Relaxed surfaces of ReW (Amm2)

Miller indices refer to the conventional cell with roughly a = 5.0 Å, b = 13.6 Å, c = 13.6 Å. A slab's termination, or an adsorbate's site, needn't be the most stable one. Unless it was free, the lattice is the bulk crystal's, which may come from another functional.

A (100) slab (30 Re and 30 W atoms), relaxed in r2SCAN with the first 30 atoms held:
60
Lattice="9.628 0 0 -0.0426 9.6279 0 0 0 23.5084" pbc="T T F"
Re 9.622 0.006 9.875
Re 2.496 0.636 9.875
W 5.152 1.285 9.875
Re 0.627 2.504 9.875
Re 5.768 3.843 9.875
W 8.323 4.471 9.875
W 1.251 5.155 9.875
W 3.823 5.78 9.875
Re 8.96 7.129 9.875
W 4.436 8.354 9.875
Re 7.084 8.99 9.875
W 7.848 1.772 11.129
W 3.037 3.048 11.126
W 6.551 6.577 11.126
W 1.736 7.857 11.128
Re 3.535 0.337 12.38
W 0.983 0.989 12.38
Re 5.432 2.297 12.38
Re 0.329 3.54 12.38
Re 7.312 4.186 12.38
Re 4.796 4.811 12.38
Re 2.275 5.439 12.38
Re 9.264 6.092 12.38
Re 4.156 7.329 12.38
W 8.6 8.641 12.38
Re 6.047 9.283 12.38
W 7.848 1.772 13.63
W 3.037 3.048 13.633
W 6.551 6.577 13.633
W 1.736 7.857 13.631
W 0.985 0.992 7.546
Re 5.397 2.262 7.528
Re 7.347 4.221 7.528
Re 4.784 4.823 7.549
Re 2.225 5.408 7.511
Re 4.187 7.379 7.511
W 8.597 8.639 7.546
Re 3.52 0.327 7.624
Re 0.302 3.524 7.622
Re 9.274 6.107 7.624
Re 6.063 9.311 7.622
W 7.893 1.727 8.383
W 2.97 2.992 8.418
W 6.606 6.645 8.418
W 1.699 7.894 8.383
W 5.14 1.231 14.785
W 8.377 4.483 14.785
W 1.215 5.136 14.806
W 4.455 8.391 14.806
Re 5.785 3.826 14.935
W 3.787 5.815 14.874
Re 9.589 0.039 14.989
Re 2.484 0.635 14.966
Re 0.662 2.501 14.961
Re 8.961 7.141 14.966
Re 7.087 8.955 14.961
W 7.615 2.005 15.983
W 3.415 3.352 15.974
W 6.248 6.198 15.974
W 1.905 7.689 15.994

A (100) slab (30 Re and 30 W atoms), relaxed in r2SCAN with the first 30 atoms held:
60
Lattice="9.628 0 0 -0.0426 9.6279 0 0 0 23.5084" pbc="T T F"
W 0.985 0.992 6.296
Re 5.397 2.262 6.278
Re 7.347 4.221 6.278
Re 4.784 4.823 6.299
Re 2.225 5.408 6.261
Re 4.187 7.379 6.261
W 8.597 8.639 6.296
Re 3.52 0.327 6.374
Re 0.302 3.524 6.372
Re 9.274 6.107 6.374
Re 6.063 9.311 6.372
W 7.893 1.727 7.133
W 1.699 7.894 7.133
W 2.97 2.992 7.168
W 6.606 6.645 7.168
Re 9.622 0.006 8.625
Re 2.496 0.636 8.625
W 5.152 1.285 8.625
Re 0.627 2.504 8.625
Re 5.768 3.843 8.625
W 8.323 4.471 8.625
W 1.251 5.155 8.625
W 3.823 5.78 8.625
Re 8.96 7.129 8.625
W 4.436 8.354 8.625
Re 7.084 8.99 8.625
W 7.848 1.772 9.879
W 3.037 3.048 9.876
W 6.551 6.577 9.876
W 1.736 7.857 9.878
Re 3.538 0.352 11.131
Re 5.442 2.287 11.107
Re 0.336 3.545 11.128
Re 7.322 4.175 11.107
Re 4.795 4.811 11.066
Re 2.27 5.451 11.119
Re 9.249 6.089 11.131
Re 4.145 7.334 11.119
Re 6.042 9.276 11.128
W 0.984 0.991 11.273
W 8.599 8.64 11.273
W 7.909 1.712 12.392
W 3.026 3.034 12.392
W 6.564 6.589 12.392
W 1.666 7.926 12.397
W 5.153 1.228 13.523
W 8.38 4.469 13.523
W 1.208 5.15 13.542
W 4.441 8.397 13.542
Re 5.787 3.824 13.637
W 3.781 5.821 13.589
Re 2.49 0.651 13.765
Re 0.673 2.509 13.759
Re 8.945 7.135 13.765
Re 7.079 8.944 13.759
Re 9.586 0.042 13.861
W 7.616 2.003 14.737
W 3.433 3.371 14.719
W 6.23 6.18 14.719
W 1.903 7.691 14.752

A (100) slab (30 Re and 30 W atoms), relaxed in r2SCAN with the first 30 atoms held:
60
Lattice="9.628 0 0 -0.0426 9.6279 0 0 0 23.5084" pbc="T T F"
W 7.615 2.005 6.276
W 3.415 3.352 6.285
W 6.248 6.198 6.285
W 1.905 7.689 6.265
Re 9.589 0.039 7.269
Re 2.484 0.635 7.292
Re 0.662 2.501 7.298
Re 5.785 3.826 7.324
Re 8.961 7.141 7.292
Re 7.087 8.955 7.298
W 3.787 5.815 7.385
W 5.14 1.231 7.473
W 8.377 4.483 7.473
W 1.215 5.136 7.452
W 4.455 8.391 7.452
W 7.848 1.772 8.628
W 3.037 3.048 8.625
W 6.551 6.577 8.625
W 1.736 7.857 8.627
Re 3.535 0.337 9.879
W 0.983 0.989 9.879
Re 5.432 2.297 9.879
Re 0.329 3.54 9.879
Re 7.312 4.186 9.879
Re 4.796 4.811 9.879
Re 2.275 5.439 9.879
Re 9.264 6.092 9.879
Re 4.156 7.329 9.879
W 8.6 8.641 9.879
Re 6.047 9.283 9.879
W 7.819 1.801 11.228
W 3.069 3.075 11.239
W 6.524 6.545 11.239
W 1.761 7.832 11.224
Re 9.624 0.004 12.347
Re 2.506 0.633 12.308
W 5.17 1.318 12.34
Re 0.617 2.513 12.308
W 8.291 4.452 12.34
Re 8.964 7.119 12.308
Re 7.075 9 12.308
Re 5.746 3.865 12.389
W 1.276 5.176 12.351
W 3.842 5.76 12.387
W 4.415 8.329 12.351
W 7.894 1.727 13.901
W 2.968 2.999 13.869
W 6.6 6.647 13.869
W 1.698 7.895 13.896
Re 3.533 0.325 14.582
W 0.998 1.005 14.637
Re 0.291 3.536 14.586
Re 9.276 6.094 14.582
W 8.585 8.626 14.637
Re 6.051 9.321 14.586
Re 5.393 2.27 14.733
Re 7.34 4.225 14.733
Re 4.78 4.827 14.755
Re 2.224 5.408 14.757
Re 4.187 7.38 14.757

A (100) slab with H2O added as an adsorbate (2 H, 1 O, 30 Re and 30 W atoms), relaxed in r2SCAN with the first 30 atoms held:
63
Lattice="9.628 0 0 -0.0426 9.6279 0 0 0 23.5084" pbc="T T F"
W 0.985 0.992 6.296
Re 5.397 2.262 6.278
Re 7.347 4.221 6.278
Re 4.784 4.823 6.299
Re 2.225 5.408 6.261
Re 4.187 7.379 6.261
W 8.597 8.639 6.296
Re 3.52 0.327 6.374
Re 0.302 3.524 6.372
Re 9.274 6.107 6.374
Re 6.063 9.311 6.372
W 7.893 1.727 7.133
W 1.699 7.894 7.133
W 2.97 2.992 7.168
W 6.606 6.645 7.168
Re 9.622 0.006 8.625
Re 2.496 0.636 8.625
W 5.152 1.285 8.625
Re 0.627 2.504 8.625
Re 5.768 3.843 8.625
W 8.323 4.471 8.625
W 1.251 5.155 8.625
W 3.823 5.78 8.625
Re 8.96 7.129 8.625
W 4.436 8.354 8.625
Re 7.084 8.99 8.625
W 7.848 1.772 9.879
W 3.037 3.048 9.876
W 6.551 6.577 9.876
W 1.736 7.857 9.878
Re 3.543 0.353 11.124
Re 5.439 2.292 11.109
Re 0.335 3.55 11.119
Re 7.322 4.174 11.105
Re 4.796 4.813 11.067
Re 2.273 5.448 11.121
Re 9.248 6.09 11.133
Re 4.145 7.334 11.118
Re 6.043 9.277 11.13
W 0.985 0.991 11.268
W 8.599 8.641 11.278
W 7.904 1.71 12.389
W 3.033 3.045 12.41
W 6.568 6.594 12.39
W 1.668 7.92 12.396
W 5.146 1.243 13.521
W 8.389 4.477 13.523
W 1.213 5.149 13.536
W 4.449 8.408 13.536
Re 5.801 3.836 13.629
W 3.789 5.823 13.594
Re 2.487 0.652 13.746
Re 0.662 2.506 13.735
Re 8.951 7.136 13.773
Re 7.081 8.954 13.766
Re 9.592 0.032 13.866
W 7.64 1.998 14.735
W 6.244 6.196 14.718
W 3.503 3.44 14.764
W 1.915 7.708 14.75
H 2.123 2.057 16.5
O 2.545 2.9 16.761
H 1.798 3.511 16.858

A (100) slab with H2O added as an adsorbate (2 H, 1 O, 30 Re and 30 W atoms), relaxed in r2SCAN with the first 30 atoms held:
63
Lattice="9.628 0 0 -0.0426 9.6279 0 0 0 23.5084" pbc="T T F"
W 7.615 2.005 6.276
W 3.415 3.352 6.285
W 6.248 6.198 6.285
W 1.905 7.689 6.265
Re 9.589 0.039 7.269
Re 2.484 0.635 7.292
Re 0.662 2.501 7.298
Re 5.785 3.826 7.324
Re 8.961 7.141 7.292
Re 7.087 8.955 7.298
W 3.787 5.815 7.385
W 5.14 1.231 7.473
W 8.377 4.483 7.473
W 1.215 5.136 7.452
W 4.455 8.391 7.452
W 7.848 1.772 8.628
W 3.037 3.048 8.625
W 6.551 6.577 8.625
W 1.736 7.857 8.627
Re 3.535 0.337 9.879
W 0.983 0.989 9.879
Re 5.432 2.297 9.879
Re 0.329 3.54 9.879
Re 7.312 4.186 9.879
Re 4.796 4.811 9.879
Re 2.275 5.439 9.879
Re 9.264 6.092 9.879
Re 4.156 7.329 9.879
W 8.6 8.641 9.879
Re 6.047 9.283 9.879
W 7.821 1.8 11.229
W 3.072 3.088 11.248
W 6.519 6.541 11.25
W 1.749 7.838 11.231
Re 0 0.003 12.348
Re 2.51 0.634 12.306
W 5.171 1.325 12.331
Re 0.616 2.509 12.306
W 8.285 4.45 12.347
W 1.267 5.164 12.342
Re 8.954 7.115 12.308
W 4.42 8.339 12.345
Re 7.076 8.997 12.303
Re 5.741 3.873 12.358
W 3.826 5.798 12.403
W 7.885 1.728 13.897
W 2.935 2.956 13.909
W 6.542 6.653 13.871
W 1.76 7.855 13.872
Re 3.53 0.285 14.576
W 0.992 0.977 14.636
Re 0.285 3.51 14.592
Re 9.284 6.078 14.57
W 8.586 8.609 14.625
Re 6.056 9.305 14.568
Re 5.383 2.244 14.714
Re 7.347 4.228 14.736
Re 4.802 4.785 14.711
Re 2.223 5.389 14.755
Re 4.162 7.332 14.94
O 4.436 7.483 17.146
H 4.912 8.306 17.33
H 5.022 6.756 17.404

A (100) slab with NH3 added as an adsorbate (3 H, 1 N, 30 Re and 30 W atoms), relaxed in r2SCAN with the first 30 atoms held:
64
Lattice="9.628 0 0 -0.0426 9.6279 0 0 0 23.5084" pbc="T T F"
W 0.985 0.992 6.296
Re 5.397 2.262 6.278
Re 7.347 4.221 6.278
Re 4.784 4.823 6.299
Re 2.225 5.408 6.261
Re 4.187 7.379 6.261
W 8.597 8.639 6.296
Re 3.52 0.327 6.374
Re 0.302 3.524 6.372
Re 9.274 6.107 6.374
Re 6.063 9.311 6.372
W 7.893 1.727 7.133
W 1.699 7.894 7.133
W 2.97 2.992 7.168
W 6.606 6.645 7.168
Re 9.622 0.006 8.625
Re 2.496 0.636 8.625
W 5.152 1.285 8.625
Re 0.627 2.504 8.625
Re 5.768 3.843 8.625
W 8.323 4.471 8.625
W 1.251 5.155 8.625
W 3.823 5.78 8.625
Re 8.96 7.129 8.625
W 4.436 8.354 8.625
Re 7.084 8.99 8.625
W 7.848 1.772 9.879
W 3.037 3.048 9.876
W 6.551 6.577 9.876
W 1.736 7.857 9.878
Re 3.544 0.353 11.123
Re 5.439 2.292 11.111
Re 0.336 3.549 11.119
Re 7.324 4.174 11.104
Re 4.798 4.813 11.067
Re 2.274 5.446 11.12
Re 9.25 6.089 11.134
Re 4.146 7.334 11.118
Re 6.044 9.278 11.133
W 0.985 0.99 11.264
W 8.6 8.64 11.277
W 7.906 1.707 12.387
W 3.034 3.043 12.41
W 6.572 6.595 12.388
W 1.67 7.917 12.394
W 5.151 1.247 13.526
W 8.391 4.476 13.523
W 1.217 5.145 13.534
W 4.456 8.409 13.536
Re 5.806 3.837 13.629
W 3.793 5.825 13.595
Re 2.493 0.648 13.738
Re 0.668 2.505 13.733
Re 8.954 7.133 13.774
Re 7.085 8.954 13.769
Re 9.599 0.029 13.865
W 7.656 1.994 14.734
W 6.247 6.2 14.717
W 1.921 7.707 14.748
W 3.527 3.447 14.772
H 2.194 2.042 16.711
N 2.688 2.924 16.829
H 2 3.621 17.097
H 3.363 2.826 17.58

A (100) slab with NH3 added as an adsorbate (3 H, 1 N, 30 Re and 30 W atoms), relaxed in r2SCAN with the first 30 atoms held:
64
Lattice="9.628 0 0 -0.0426 9.6279 0 0 0 23.5084" pbc="T T F"
W 7.615 2.005 6.276
W 3.415 3.352 6.285
W 6.248 6.198 6.285
W 1.905 7.689 6.265
Re 9.589 0.039 7.269
Re 2.484 0.635 7.292
Re 0.662 2.501 7.298
Re 5.785 3.826 7.324
Re 8.961 7.141 7.292
Re 7.087 8.955 7.298
W 3.787 5.815 7.385
W 5.14 1.231 7.473
W 8.377 4.483 7.473
W 1.215 5.136 7.452
W 4.455 8.391 7.452
W 7.848 1.772 8.628
W 3.037 3.048 8.625
W 6.551 6.577 8.625
W 1.736 7.857 8.627
Re 3.535 0.337 9.879
W 0.983 0.989 9.879
Re 5.432 2.297 9.879
Re 0.329 3.54 9.879
Re 7.312 4.186 9.879
Re 4.796 4.811 9.879
Re 2.275 5.439 9.879
Re 9.264 6.092 9.879
Re 4.156 7.329 9.879
W 8.6 8.641 9.879
Re 6.047 9.283 9.879
W 7.821 1.798 11.231
W 3.069 3.087 11.249
W 6.521 6.543 11.246
W 1.747 7.833 11.237
Re 9.623 0 12.347
Re 2.504 0.633 12.307
W 5.166 1.328 12.33
Re 0.613 2.51 12.306
Re 5.748 3.87 12.325
W 8.283 4.453 12.349
W 1.264 5.167 12.349
Re 8.947 7.117 12.314
W 4.417 8.344 12.332
Re 7.067 8.997 12.315
W 3.835 5.79 12.409
W 7.883 1.718 13.904
W 2.942 2.972 13.907
W 6.509 6.66 13.869
W 1.765 7.851 13.881
Re 3.528 0.296 14.56
W 0.992 0.987 14.634
Re 0.272 3.512 14.595
Re 9.257 6.075 14.576
W 8.589 8.611 14.627
Re 6.046 9.293 14.585
Re 5.388 2.254 14.695
Re 7.324 4.22 14.725
Re 4.772 4.841 14.703
Re 2.191 5.389 14.765
Re 4.148 7.341 15.015
N 4.086 7.638 17.19
H 3.137 7.476 17.514
H 4.366 8.575 17.462
H 4.698 6.968 17.645
